Relaxed point defects in ZrTa11Ge24 (C222)

Each is one defect in a periodic cell, named by the atoms that it adds and removes. Nearby atoms may have rearranged, and its site needn't be the most stable one. Unless it was free, the lattice is the bulk crystal's, which may come from another functional.

Ta in place of one Zr atom (Ge48Ta23Zr), relaxed in r2SCAN:
72
Lattice="4.9704 8.6089 0 4.9704 -8.6089 0 0 0 -13.488" pbc="T T T"
Ta 4.974 -4.302 -13.485
Ge 2.489 -2.921 -13.487
Ge 4.99 1.42 -13.482
Ge 4.957 7.193 -13.482
Ge 3.71 -5.008 -11.236
Ge 6.238 -3.597 -11.236
Ta 8.691 -2.152 -11.231
Ta 3.729 -2.149 -11.234
Ge 1.218 -0.718 -11.204
Ge 6.199 -0.706 -11.237
Ge 3.759 0.722 -11.204
Ge 8.718 0.709 -11.237
Ta 1.248 2.152 -11.235
Ta 6.227 2.156 -11.231
Ge 3.711 3.605 -11.233
Ge 6.236 5.007 -11.234
Ta 3.73 -6.456 -8.988
Ge 6.239 -5.007 -8.99
Ge 3.709 -3.599 -8.99
Ta 6.218 -2.149 -8.988
Ge 3.753 -0.705 -8.986
Ge 8.721 -0.702 -8.987
Ge 1.224 0.709 -8.987
Ge 6.197 0.705 -8.988
Ta 3.736 2.161 -8.978
Ge 6.237 3.601 -8.987
Ge 3.711 5.011 -8.988
Ta 6.212 6.451 -8.978
Ge 4.972 -7.199 -6.745
Ta 4.974 -4.303 -6.745
Ge 2.489 -2.897 -6.743
Ge 7.459 -2.894 -6.743
Ge 4.977 -1.406 -6.745
Ta 2.489 0.002 -6.743
Ta 7.459 0.002 -6.743
Ge 4.977 1.41 -6.741
Ge 2.489 2.9 -6.743
Ge 7.459 2.898 -6.743
Ta 4.974 4.306 -6.74
Ge 4.972 7.203 -6.74
Ta 6.212 -6.447 -4.508
Ge 3.711 -5.007 -4.498
Ge 6.237 -3.597 -4.498
Ta 3.736 -2.157 -4.508
Ge 1.224 -0.705 -4.499
Ge 6.197 -0.702 -4.498
Ge 3.753 0.709 -4.499
Ge 8.721 0.706 -4.498
Ta 6.218 2.153 -4.498
Ge 3.709 3.603 -4.495
Ge 6.239 5.01 -4.495
Ta 3.73 6.46 -4.498
Ge 6.236 -5.004 -2.252
Ge 3.711 -3.601 -2.252
Ta 6.227 -2.152 -2.255
Ta 1.248 -2.149 -2.251
Ge 3.759 -0.718 -2.282
Ge 1.218 0.722 -2.281
Ta 3.729 2.153 -2.251
Ta 8.69 2.157 -2.255
Ge 8.718 -0.705 -2.248
Ge 6.199 0.71 -2.248
Ge 6.238 3.601 -2.249
Ge 3.709 5.012 -2.249
Ge 4.957 -7.189 -0.003
Ge 7.459 -2.896 0.001
Ge 4.99 -1.416 -0.004
Zr 2.488 0.002 0.001
Ta 7.459 0.002 0.001
Ge 2.489 2.925 0.001
Ge 7.459 2.9 0.001
Ta 4.973 4.306 0

One Zr vacancy (Ge48Ta22Zr), relaxed in r2SCAN:
71
Lattice="4.9704 8.6089 0 4.9704 -8.6089 0 0 0 -13.488" pbc="T T T"
Ge 7.463 -2.892 -13.486
Zr 2.485 0.021 -13.471
Ge 7.457 2.891 -13.48
Ta 4.961 4.287 -13.461
Ge 3.694 -4.997 -11.237
Ge 6.23 -3.604 -11.241
Ta 3.722 -2.157 -11.229
Ta 8.691 -2.157 -11.227
Ge 1.197 -0.731 -11.215
Ge 6.198 -0.708 -11.24
Ge 3.753 0.717 -11.2
Ge 8.73 0.689 -11.238
Ta 1.247 2.147 -11.235
Ta 6.224 2.146 -11.224
Ge 3.708 3.601 -11.228
Ge 6.256 5.005 -11.245
Ge 6.237 -5.011 -8.993
Ge 3.699 -3.597 -8.983
Ta 6.213 -2.154 -8.99
Ge 3.749 -0.708 -8.988
Ge 8.726 -0.71 -8.981
Ge 1.22 0.696 -8.996
Ge 6.191 0.7 -8.989
Ta 8.694 2.148 -8.988
Ta 3.733 2.159 -8.977
Ge 6.232 3.604 -8.994
Ge 3.705 5.008 -8.987
Ta 6.208 6.447 -8.976
Ta 4.976 -4.307 -6.753
Ge 4.972 -1.408 -6.752
Ta 2.485 0.001 -6.752
Ta 7.452 0.004 -6.752
Ge 4.975 -7.221 -6.746
Ge 2.469 -2.917 -6.73
Ge 7.459 -2.893 -6.748
Ge 4.979 1.411 -6.74
Ge 2.483 2.899 -6.744
Ge 7.45 2.916 -6.743
Ta 4.973 4.306 -6.746
Ge 4.986 7.223 -6.726
Ge 3.715 -5.014 -4.509
Ge 6.235 -3.605 -4.49
Ta 3.741 -2.153 -4.535
Ta 8.692 -2.15 -4.521
Ge 6.195 -0.694 -4.491
Ge 3.746 0.705 -4.506
Ge 8.709 0.712 -4.51
Ta 1.246 2.144 -4.513
Ta 6.207 2.177 -4.498
Ge 3.711 3.606 -4.498
Ge 1.275 -0.824 -4.419
Ge 6.185 5.133 -4.413
Ge 6.234 -5.002 -2.252
Ge 3.657 -3.577 -2.256
Ge 3.737 -0.734 -2.284
Ge 8.772 -0.72 -2.252
Ge 1.196 0.68 -2.288
Ge 6.191 0.705 -2.251
Ta 3.724 2.149 -2.262
Ta 8.685 2.156 -2.259
Ta 6.222 -2.155 -2.246
Ge 6.246 3.658 -2.242
Ge 3.744 5.036 -2.246
Ge 2.403 -2.835 -0.076
Ge 5.034 7.084 -0.071
Ge 4.944 -7.183 0.001
Ta 4.954 -4.285 -0.001
Ge 4.973 -1.425 -0.004
Ta 7.47 -0.02 -0.001
Ge 4.994 1.411 -0.007
Ge 2.476 2.925 -0.013
